Relaxed structures from a DFT study of atomic H adsorbed on Ru(0001) precovered with 5.9 N per nm²

They can include metastable forms and reference structures, such as a clean host or a free molecule. Learned potentials proposed many of the starting structures, and made any amorphous part.

A slab (HN6Ru64), relaxed in rev-vdW-DF2 with the first 32 atoms held:
71
Lattice="10.8425 0 0 -5.4212 9.3898 0 0 0 20" pbc="T T F"
Ru 0 1.565 6
Ru 2.711 1.565 6
Ru 5.421 1.565 6
Ru 8.132 1.565 6
Ru -1.355 3.912 6
Ru 1.355 3.912 6
Ru 4.066 3.912 6
Ru 6.777 3.912 6
Ru -2.711 6.26 6
Ru 0 6.26 6
Ru 2.711 6.26 6
Ru 5.421 6.26 6
Ru -4.066 8.607 6
Ru -1.355 8.607 6
Ru 1.355 8.607 6
Ru 4.066 8.607 6
Ru 1.355 0.783 8.138
Ru 4.066 0.783 8.138
Ru 6.777 0.783 8.138
Ru 9.487 0.783 8.138
Ru 0 3.13 8.138
Ru 2.711 3.13 8.138
Ru 5.421 3.13 8.138
Ru 8.132 3.13 8.138
Ru -1.355 5.477 8.138
Ru 1.355 5.477 8.138
Ru 4.066 5.477 8.138
Ru 6.777 5.477 8.138
Ru -2.711 7.825 8.138
Ru 0 7.825 8.138
Ru 2.711 7.825 8.138
Ru 5.421 7.825 8.138
Ru 0.007 1.56 10.247
Ru 5.423 1.569 10.249
Ru 6.761 3.909 10.247
Ru 0.016 6.251 10.246
Ru 2.706 6.252 10.248
Ru -4.061 8.621 10.246
Ru 2.702 1.556 10.3
Ru 8.122 1.567 10.3
Ru -1.345 3.912 10.275
Ru 1.356 3.93 10.301
Ru 4.079 3.904 10.301
Ru 5.424 6.249 10.276
Ru -2.708 6.26 10.296
Ru -1.366 8.618 10.277
Ru 1.364 8.595 10.3
Ru 4.072 8.619 10.298
Ru 2.712 3.129 12.331
Ru 6.796 0.719 12.42
Ru 4.041 0.762 12.386
Ru 9.426 0.802 12.421
Ru -0.006 3.162 12.385
Ru 8.179 3.154 12.386
Ru -1.374 5.458 12.385
Ru 4.103 5.464 12.386
Ru 6.774 5.506 12.387
Ru -2.68 7.813 12.388
Ru 5.42 7.777 12.383
Ru -0.041 7.851 12.384
Ru 2.759 7.871 12.422
Ru 1.383 0.804 12.467
Ru 5.389 3.143 12.468
Ru 1.361 5.443 12.471
H 8.138 0 13.545
N 5.38 1.464 13.501
N -0.06 1.653 13.502
N 6.859 3.97 13.482
N -0.088 6.302 13.484
N 2.826 6.267 13.498
N -4.05 8.504 13.482

A slab (HN6Ru64), relaxed in rev-vdW-DF2 with the first 32 atoms held:
71
Lattice="10.8425 0 0 -5.4212 9.3898 0 0 0 20" pbc="T T F"
Ru 0 1.565 6
Ru 2.711 1.565 6
Ru 5.421 1.565 6
Ru 8.132 1.565 6
Ru -1.355 3.912 6
Ru 1.355 3.912 6
Ru 4.066 3.912 6
Ru 6.777 3.912 6
Ru -2.711 6.26 6
Ru 0 6.26 6
Ru 2.711 6.26 6
Ru 5.421 6.26 6
Ru -4.066 8.607 6
Ru -1.355 8.607 6
Ru 1.355 8.607 6
Ru 4.066 8.607 6
Ru 1.355 0.783 8.138
Ru 4.066 0.783 8.138
Ru 6.777 0.783 8.138
Ru 9.487 0.783 8.138
Ru 0 3.13 8.138
Ru 2.711 3.13 8.138
Ru 5.421 3.13 8.138
Ru 8.132 3.13 8.138
Ru -1.355 5.477 8.138
Ru 1.355 5.477 8.138
Ru 4.066 5.477 8.138
Ru 6.777 5.477 8.138
Ru -2.711 7.825 8.138
Ru 0 7.825 8.138
Ru 2.711 7.825 8.138
Ru 5.421 7.825 8.138
Ru 5.431 1.561 10.245
Ru 8.121 1.557 10.248
Ru 1.354 3.928 10.247
Ru -2.706 6.267 10.245
Ru 2.709 6.255 10.244
Ru -0.001 1.563 10.297
Ru 2.72 1.557 10.277
Ru -1.347 3.916 10.282
Ru 4.06 3.92 10.29
Ru 6.772 3.897 10.29
Ru 0.017 6.251 10.308
Ru 5.436 6.258 10.291
Ru -4.048 8.595 10.251
Ru -1.373 8.6 10.294
Ru 1.362 8.622 10.293
Ru 4.05 8.611 10.28
Ru 0 7.846 12.345
Ru 1.361 0.811 12.381
Ru 4.039 0.77 12.385
Ru 9.511 0.764 12.384
Ru -0.024 3.116 12.383
Ru 2.723 3.081 12.385
Ru 5.372 3.197 12.404
Ru 8.161 3.161 12.386
Ru 6.738 5.403 12.402
Ru -1.344 5.452 12.41
Ru 4.151 5.48 12.397
Ru 5.376 7.838 12.385
Ru 2.719 7.853 12.38
Ru 6.768 0.748 12.471
Ru 1.345 5.493 12.51
Ru -2.685 7.839 12.474
N 5.311 1.611 13.491
N 8.224 1.603 13.479
N 1.359 3.779 13.493
N -2.731 6.145 13.499
H 0.013 6.34 13.48
N 2.858 6.347 13.506
N -4.152 8.667 13.482

A slab (HN6Ru64), relaxed in rev-vdW-DF2 with the first 32 atoms held:
71
Lattice="10.8425 0 0 -5.4212 9.3898 0 0 0 20" pbc="T T F"
Ru 0 1.565 6
Ru 2.711 1.565 6
Ru 5.421 1.565 6
Ru 8.132 1.565 6
Ru -1.355 3.912 6
Ru 1.355 3.912 6
Ru 4.066 3.912 6
Ru 6.777 3.912 6
Ru -2.711 6.26 6
Ru 0 6.26 6
Ru 2.711 6.26 6
Ru 5.421 6.26 6
Ru -4.066 8.607 6
Ru -1.355 8.607 6
Ru 1.355 8.607 6
Ru 4.066 8.607 6
Ru 1.355 0.783 8.138
Ru 4.066 0.783 8.138
Ru 6.777 0.783 8.138
Ru 9.487 0.783 8.138
Ru 0 3.13 8.138
Ru 2.711 3.13 8.138
Ru 5.421 3.13 8.138
Ru 8.132 3.13 8.138
Ru -1.355 5.477 8.138
Ru 1.355 5.477 8.138
Ru 4.066 5.477 8.138
Ru 6.777 5.477 8.138
Ru -2.711 7.825 8.138
Ru 0 7.825 8.138
Ru 2.711 7.825 8.138
Ru 5.421 7.825 8.138
Ru 0.007 1.578 10.241
Ru -1.341 3.908 10.241
Ru -1.355 8.606 10.248
Ru 2.71 1.56 10.282
Ru 5.427 1.559 10.275
Ru 8.143 1.568 10.278
Ru 1.346 3.903 10.312
Ru 4.067 3.928 10.263
Ru 6.767 3.917 10.285
Ru 2.728 6.249 10.262
Ru 5.4 6.25 10.273
Ru -2.697 6.26 10.289
Ru -0.006 6.263 10.274
Ru -4.057 8.613 10.287
Ru 1.351 8.613 10.28
Ru 4.065 8.596 10.291
Ru 9.457 0.727 12.41
Ru 1.377 0.769 12.386
Ru 4.066 0.813 12.381
Ru 6.837 0.832 12.354
Ru 2.702 3.083 12.388
Ru 5.47 3.054 12.392
Ru 8.049 3.128 12.392
Ru -1.349 5.494 12.386
Ru 1.314 5.491 12.39
Ru 6.826 5.485 12.387
Ru -2.732 7.813 12.389
Ru 0.022 7.796 12.383
Ru 2.663 7.88 12.41
Ru 5.46 7.855 12.386
Ru 0.014 3.138 12.475
Ru 4.068 5.474 12.518
N -1.343 8.608 13.435
H 8.119 0.023 13.519
N 0.037 1.457 13.497
N 4.082 3.72 13.508
N -1.464 3.972 13.488
N 2.562 6.324 13.52
N 5.579 6.344 13.517

A slab (HN6Ru64), relaxed in rev-vdW-DF2 with the first 32 atoms held:
71
Lattice="10.8425 0 0 -5.4212 9.3898 0 0 0 20" pbc="T T F"
Ru 0 1.565 6
Ru 2.711 1.565 6
Ru 5.421 1.565 6
Ru 8.132 1.565 6
Ru -1.355 3.912 6
Ru 1.355 3.912 6
Ru 4.066 3.912 6
Ru 6.777 3.912 6
Ru -2.711 6.26 6
Ru 0 6.26 6
Ru 2.711 6.26 6
Ru 5.421 6.26 6
Ru -4.066 8.607 6
Ru -1.355 8.607 6
Ru 1.355 8.607 6
Ru 4.066 8.607 6
Ru 1.355 0.783 8.138
Ru 4.066 0.783 8.138
Ru 6.777 0.783 8.138
Ru 9.487 0.783 8.138
Ru 0 3.13 8.138
Ru 2.711 3.13 8.138
Ru 5.421 3.13 8.138
Ru 8.132 3.13 8.138
Ru -1.355 5.477 8.138
Ru 1.355 5.477 8.138
Ru 4.066 5.477 8.138
Ru 6.777 5.477 8.138
Ru -2.711 7.825 8.138
Ru 0 7.825 8.138
Ru 2.711 7.825 8.138
Ru 5.421 7.825 8.138
Ru -1.347 3.902 10.247
Ru 2.717 6.259 10.239
Ru -4.055 8.59 10.25
Ru 2.709 1.55 10.284
Ru 0.003 1.578 10.28
Ru 5.421 1.581 10.289
Ru 8.132 1.587 10.28
Ru 1.363 3.908 10.294
Ru 4.08 3.914 10.261
Ru 6.783 3.897 10.274
Ru -2.71 6.268 10.318
Ru -0.002 6.268 10.271
Ru 5.402 6.254 10.298
Ru -1.367 8.594 10.259
Ru 1.36 8.598 10.292
Ru 4.074 8.589 10.287
Ru 6.816 0.802 12.331
Ru 9.453 0.781 12.327
Ru 1.32 0.846 12.382
Ru 4.096 0.824 12.378
Ru 0.084 3.105 12.393
Ru 2.667 3.058 12.398
Ru -1.319 5.512 12.39
Ru 1.31 5.503 12.385
Ru 6.759 5.512 12.404
Ru 0.022 7.804 12.382
Ru 5.404 7.804 12.395
Ru 2.71 7.901 12.415
Ru 5.419 3.099 12.454
Ru 8.163 3.098 12.469
Ru 4.055 5.504 12.483
Ru -2.711 7.803 12.481
H 8.126 0.024 13.498
N 3.982 3.823 13.519
N -1.22 3.955 13.479
N 6.798 3.995 13.509
N 2.608 6.329 13.493
N -4.17 8.659 13.49
N -1.247 8.66 13.48
